Relaxed point defects in Zr3SiO8 (I-42m)

Each is one defect in a periodic cell, named by the atoms that it adds and removes. Nearby atoms may have rearranged, and its site needn't be the most stable one. Unless it was free, the lattice is the bulk crystal's, which may come from another functional.

One interstitial Ar atom (ArO64Si8Zr24), relaxed in r2SCAN with the lattice free:
97
Lattice="-9.9556 -0.0029 0.1277 -9.9604 -9.99 -0.0819 -20.0444 0.2146 10.792" pbc="T T T"
Zr -15.216 -9.703 -0.008
Si -7.567 -7.402 -0.036
Si -12.497 -7.481 0.057
Zr -14.954 -5.017 0.103
Zr -9.918 -5.042 0.055
Si -7.469 -2.459 0.132
Zr -9.933 -0.001 0.189
O -11.443 -3.676 0.802
Ar -3.425 -1.513 0.801
O -11.52 -8.519 0.908
O -13.468 -6.462 0.95
O -16.544 -8.409 1.014
O -8.482 -6.431 0.985
O -6.492 -3.488 0.985
O -8.427 -1.451 1.051
O -10.9 -5.989 1.706
O -14.042 -9.028 1.76
O -15.864 -5.927 1.847
O -14.039 -3.974 1.849
O -9.044 -4.034 1.788
O -5.895 -0.903 1.823
O -19.005 -9.055 1.886
O -10.952 -0.925 1.897
Zr -12.402 -4.948 2.59
Zr -9.931 -2.478 2.747
Zr -19.859 -7.472 2.798
Zr -14.927 -7.477 2.766
Zr -17.4 -4.996 2.755
Zr -7.426 0.022 2.816
Zr -22.328 -9.85 2.856
Zr -15.033 -2.554 2.95
O -13.427 -6.403 3.622
O -11.602 -3.342 3.554
O -16.542 -8.366 3.67
O -21.489 -8.293 3.737
O -18.409 -6.441 3.748
O -13.437 -1.458 3.691
O -16.639 -3.392 3.774
O -18.432 -1.454 3.862
O -23.949 -8.867 4.531
O -18.99 -8.857 4.549
O -20.95 -5.91 4.515
O -15.977 -5.947 4.5
O -19.071 -3.841 4.627
O -14.129 -3.813 4.555
O -15.976 -0.931 4.618
O -11.026 -0.859 4.557
Zr -22.412 -7.327 5.417
Zr -27.461 -7.394 5.546
Si -25.007 -4.91 5.529
Si -20.02 -4.913 5.462
Zr -22.431 -2.455 5.527
Zr -17.522 -2.478 5.526
Si -14.968 0.083 5.463
Si -19.972 0.096 5.604
O -25.931 -8.936 6.326
O -20.98 -8.914 6.29
O -23.909 -5.86 6.335
O -18.981 -5.913 6.296
O -21.131 -4.003 6.276
O -16.141 -4.037 6.287
O -13.914 -0.887 6.309
O -18.93 -0.907 6.437
O -23.372 -8.29 7.031
O -21.51 -6.473 7.143
O -16.491 -1.565 7.147
O -26.486 -6.501 7.237
O -18.482 -3.36 7.2
O -23.49 -3.347 7.185
O -21.406 -1.469 7.179
O -28.356 -8.346 7.251
Zr -22.617 -4.999 8.039
Zr -24.921 -7.554 8.067
Zr -22.486 0.067 8.055
Zr -17.209 0.081 8.08
Zr -29.895 -7.409 8.211
Zr -27.372 -4.905 8.177
Zr -19.76 -2.132 8.201
Zr -24.802 -2.254 8.308
O -24.785 -0.039 8.759
O -24.226 -5.892 8.941
O -21.107 -3.723 8.975
O -31.041 -8.945 9.081
O -29.124 -5.664 9.058
O -25.933 -3.763 9.119
O -18.845 -0.548 9.069
O -23.012 -1.6 9.169
O -26.419 -8.424 9.261
O -31.567 -6.279 9.931
O -23.445 -3.74 9.866
O -33.619 -8.243 10.013
O -28.825 -8.057 10.044
O -26.701 -6.026 10.004
O -28.52 -3.205 10.015
Si -22.042 -2.758 10.007
O -20.861 -1.528 10.033
O -26.457 -1.245 10.081
